Relaxed structures from a DFT study of interstitial O in amorphous In-Ga-Zn oxide (In:Ga:Zn = 2:3:1)

They can include metastable forms and reference structures, such as a clean host or a free molecule. Learned potentials proposed many of the starting structures, and made any amorphous part.

A periodic cell (Ga36In24O103Zn12, charge -2), relaxed in HSE06:
175
Lattice="12.9499 0 0 0 12.9499 0 0 0 12.9499" pbc="T T T"
O 11.705 9.518 0
O 4.005 10.91 0.018
In 11.666 3.21 0.156
O 7.861 6.396 0.174
O 0.274 6.836 0.168
Ga 0.262 12.833 0.401
O 0.262 1.807 0.544
Zn 10.004 10.335 0.493
O 6.295 8.884 0.632
Zn 9.595 5.771 0.737
O 4.78 0.743 0.828
Ga 7.745 12.711 1.073
O 6.466 11.425 1.155
In 6.531 5.159 1.279
O 1.385 11.527 1.252
O 9.363 11.977 1.379
O 10.128 2.114 1.502
O 3.1 5.496 1.456
In 2.945 0.06 1.646
O 2.598 2.435 1.582
Ga 8.374 2.607 1.585
In 12.309 8.298 1.574
O 5.509 3.354 1.682
O 12.606 4.19 1.758
In 1.092 5.654 1.919
O 10.446 6.968 1.942
O 1.846 8.379 1.873
O 12.024 12.611 1.859
In 3.89 7.67 2.127
Ga 6.56 9.916 2.24
O 7.464 1.158 2.273
O 8.261 4.332 2.275
O 10.087 9.688 2.326
Ga 10.853 0.862 2.612
Zn 5.561 1.212 2.649
In 0.757 2.463 2.635
O 5.61 6.464 2.592
In 3.719 3.857 2.743
O 4.857 9.488 2.862
O 7.679 8.374 2.997
Ga 9.487 8.156 3.064
In 0.463 11.614 3.15
O 0.06 6.904 3.162
O 12.768 9.557 3.248
Ga 9.342 11.184 3.243
O 4.199 12.489 3.243
O 1.578 0.54 3.283
Zn 11.397 5.991 3.542
O 7.511 11.04 3.523
O 12.014 1.927 3.63
O 1.677 4.164 3.649
Ga 1.505 8.639 3.785
Ga 6.678 7.138 3.923
Ga 4.008 10.762 3.868
O 4.47 2.114 4.018
O 10.09 12.777 3.955
O 3.06 7.617 4.097
Ga 8.464 4.273 4.157
O 2.185 10.534 4.22
Zn 3.119 0.78 4.535
O 9.235 2.529 4.48
O 10.529 7.622 4.55
O 4.434 4.755 4.593
O 10.269 4.918 4.639
O 8.019 6.061 4.592
O 9.969 10.335 4.846
In 11.182 3.038 5.111
O 7.003 3.436 5.076
In 11.765 9.329 5.15
O 12.526 11.598 5.189
Zn 6.823 11.663 5.226
Ga 5.173 3.241 5.319
O 5.772 7.683 5.411
O 4.959 10.967 5.419
Ga 1.501 4.332 5.507
In 3.977 6.499 5.61
O 0.748 8.699 5.623
Ga 10.94 12.591 5.614
Ga 8.011 1.982 5.75
Ga 9.435 6.63 5.749
O 6.932 0.533 5.905
O 12.64 4.274 6.019
O 2.563 3.002 6.102
O 1.955 6.011 6.145
O 2.441 0.202 6.204
O 11.188 1.34 6.329
O 8.617 8.243 6.324
In 1.391 11.373 6.273
Ga 9.341 10.046 6.554
Ga 6.82 8.498 6.726
O 7.516 10.437 6.715
Ga 1.069 7.444 6.91
O 5.294 2.736 7.091
Ga 4.366 10.697 7.102
O 10.06 11.836 7.073
Ga 2.168 1.716 7.298
O 11.084 9.413 7.254
O 8.73 2.4 7.434
O 9.74 5.993 7.424
O 2.673 10.24 7.42
O 12.317 6.947 7.515
Zn 5.877 0.826 7.562
O 4.439 5.892 7.6
Ga 12.295 5.077 7.685
O 5.427 9.303 7.775
O 0.468 11.685 8.128
O 5.157 12.039 8.11
O 0.558 1.861 8.215
Ga 5.001 4.195 8.222
O 6.984 7.315 8.235
In 10.7 1.895 8.26
O 2.077 7.756 8.408
Zn 6.698 10.864 8.452
In 11.49 11.169 8.471
Ga 8.717 6.913 8.635
O 11.326 3.854 8.709
O 0.87 4.877 8.673
O 3.107 1.099 8.813
Ga 11.563 8.001 8.916
Ga 7.713 2.649 8.975
O 3.453 3.846 9.126
In 2.647 5.822 9.091
O 7.009 0.957 9.234
O 6.542 4.057 9.246
In 5.155 7.782 9.211
O 11.495 0.317 9.344
O 9.709 8.403 9.3
In 2.029 9.681 9.437
In 1.049 0.258 9.515
O 12.661 9.375 9.603
Zn 0.404 3.305 9.691
O 7.958 10.963 9.813
Zn 4.21 12.61 9.855
O 9.184 2.895 10.069
Ga 3.304 2.416 10.244
O 8.648 5.864 10.157
O 3.919 9.101 10.214
O 2.4 11.711 10.18
O 4.587 6.069 10.261
O 11.696 6.607 10.265
In 10.424 4.768 10.447
Ga 9.203 9.796 10.436
O 10.735 10.87 10.516
Ga 7.311 12.626 10.632
O 1.468 2.032 10.78
In 6.692 5.61 10.776
O 4.729 1.511 10.941
O 5.625 11.709 10.925
O 6.481 7.861 11.041
O 9.077 0.192 11.121
O 1.924 6.187 11.087
Ga 10.918 12.902 11.059
O 12.533 4.239 11.356
Ga 0.121 6.015 11.395
Ga 12.452 10.136 11.4
O 1.328 9.644 11.638
Ga 9.101 1.994 11.695
O 12.542 12.12 11.747
O 10.929 1.685 11.851
O 3.244 3.443 12.046
In 4.846 9.228 12.052
Zn 2.327 11.315 12.139
In 3.631 5.551 12.2
O 8.9 9.284 12.168
O 6.97 0.328 12.418
O 5.672 4.743 12.353
O 10.105 4.45 12.497
Ga 7.554 8.1 12.542
In 5.454 2.465 12.633
O 2.164 0.343 12.653
Ga 1.972 2.208 12.674
O 7.793 2.772 12.762
Zn 1.836 8.18 12.801
Ga 5.368 12.183 12.755
O 3.749 7.631 12.925
